Relaxed structures from a DFT study of SiH2F2 adsorbed on Si-terminated Mo3Si(110)

They can include metastable forms and reference structures, such as a clean host or a free molecule. Learned potentials proposed many of the starting structures, and made any amorphous part.

A slab (F2H2Mo48Si25), relaxed in rev-vdW-DF2 with the first 32 atoms held:
77
Lattice="11.9807 0 0 -3.9936 11.2955 0 0 0 22.5" pbc="T T F"
Si 5.99 0 6
Si 9.984 1.412 6
Si 1.997 2.824 6
Si 5.99 4.236 6
Si -1.997 5.648 6
Si 1.997 7.06 6
Si 5.99 8.472 6
Si -1.997 9.884 6
Mo 0.499 0.706 6.865
Mo 3.494 0.706 6.865
Mo -0.499 3.53 6.865
Mo 8.486 3.53 6.865
Mo 4.493 6.354 6.865
Mo 7.488 6.354 6.865
Mo 0.499 9.178 6.865
Mo 3.494 9.178 6.865
Mo 7.987 0.706 7.729
Mo 5.99 2.118 7.729
Mo 3.994 3.53 7.729
Mo 1.997 4.942 7.729
Mo 0 6.354 7.729
Mo -1.997 7.766 7.729
Mo 7.987 9.178 7.729
Mo 5.99 10.589 7.729
Mo 1.498 2.118 8.594
Mo 10.483 2.118 8.594
Mo 6.489 4.942 8.594
Mo 9.485 4.942 8.594
Mo 2.496 7.766 8.594
Mo 5.491 7.766 8.594
Mo -1.498 10.589 8.594
Mo 1.498 10.589 8.594
Si -0.001 0.013 9.438
Si 3.994 1.399 9.437
Si 7.994 2.831 9.444
Si -0.007 4.23 9.425
Si 4.013 5.656 9.441
Si 7.968 7.052 9.441
Si 0.007 8.477 9.425
Si 3.987 9.877 9.444
Mo 9.398 0.645 10.312
Mo 6.576 0.767 10.312
Mo 5.47 3.426 10.323
Mo 2.564 3.619 10.312
Mo 1.44 6.267 10.318
Mo -1.44 6.441 10.318
Mo -2.564 9.089 10.312
Mo 6.511 9.281 10.323
Mo 1.997 0.706 11.148
Mo 0.021 2.141 11.141
Mo -0.021 10.566 11.141
Mo 9.987 3.549 11.161
Mo 7.992 4.952 11.17
Mo 5.99 6.354 11.174
Mo 3.988 7.755 11.17
Mo 1.994 9.159 11.161
Mo 4.429 2.031 12.076
Mo 0.456 4.879 12.101
Mo 3.548 4.991 12.118
Mo 8.433 7.716 12.118
Mo -0.456 7.829 12.101
Mo 7.552 10.677 12.076
Mo 7.586 2.202 12.277
Mo 4.395 10.505 12.276
Si 5.961 0.052 12.623
Si 10.013 1.361 12.623
Si 2.048 2.89 12.683
Si 5.949 4.157 12.699
Si -1.954 5.721 12.692
Si 1.954 6.986 12.692
Si 6.032 8.55 12.699
Si -2.048 9.818 12.683
H 7.479 2.306 14.086
H 4.5 10.403 14.086
Si 7.987 0.707 14.361
F 6.801 0.358 15.405
F 9.174 1.055 15.405

A slab (F2H2Mo48Si25), relaxed in rev-vdW-DF2 with the first 32 atoms held:
77
Lattice="11.9807 0 0 -3.9936 11.2955 0 0 0 22.5" pbc="T T F"
Si 5.99 0 6
Si 9.984 1.412 6
Si 1.997 2.824 6
Si 5.99 4.236 6
Si -1.997 5.648 6
Si 1.997 7.06 6
Si 5.99 8.472 6
Si -1.997 9.884 6
Mo 0.499 0.706 6.865
Mo 3.494 0.706 6.865
Mo -0.499 3.53 6.865
Mo 8.486 3.53 6.865
Mo 4.493 6.354 6.865
Mo 7.488 6.354 6.865
Mo 0.499 9.178 6.865
Mo 3.494 9.178 6.865
Mo 7.987 0.706 7.729
Mo 5.99 2.118 7.729
Mo 3.994 3.53 7.729
Mo 1.997 4.942 7.729
Mo 0 6.354 7.729
Mo -1.997 7.766 7.729
Mo 7.987 9.178 7.729
Mo 5.99 10.589 7.729
Mo 1.498 2.118 8.594
Mo 10.483 2.118 8.594
Mo 6.489 4.942 8.594
Mo 9.485 4.942 8.594
Mo 2.496 7.766 8.594
Mo 5.491 7.766 8.594
Mo -1.498 10.589 8.594
Mo 1.498 10.589 8.594
Si 0.014 0.01 9.435
Si 3.977 1.404 9.443
Si 7.995 2.83 9.428
Si 4 5.66 9.434
Si 7.988 7.046 9.44
Si 0.007 8.477 9.441
Si 3.985 9.875 9.428
Si -0.008 4.233 9.451
Mo 9.424 0.618 10.317
Mo 6.545 0.789 10.318
Mo 5.428 3.438 10.313
Mo 2.522 3.629 10.319
Mo 1.426 6.282 10.313
Mo -1.415 6.425 10.329
Mo -2.534 9.082 10.319
Mo 6.555 9.264 10.312
Mo 7.975 4.924 11.144
Mo 4.014 7.784 11.143
Mo 1.996 0.706 11.166
Mo -0.01 2.105 11.162
Mo 9.982 3.514 11.158
Mo 5.998 6.353 11.151
Mo 1.999 9.184 11.164
Mo 0 10.591 11.169
Mo 4.444 2.061 12.115
Mo 7.532 2.177 12.106
Mo 3.573 5.019 12.06
Mo 8.441 7.685 12.096
Mo 4.446 10.521 12.096
Mo 7.528 10.643 12.113
Mo -0.417 7.87 12.161
Mo 0.402 4.867 12.299
Si 2.017 6.975 12.633
Si 6.033 0.067 12.691
Si 9.939 1.345 12.692
Si 2.042 2.894 12.682
Si 5.952 4.167 12.684
Si 9.967 5.679 12.662
Si 6.046 8.534 12.683
Si -2.058 9.825 12.685
H 0.684 4.44 14.013
F -0.345 7.643 14.483
Si 0.189 6.024 14.586
H 1.361 6.195 15.485
F -0.985 5.46 15.551
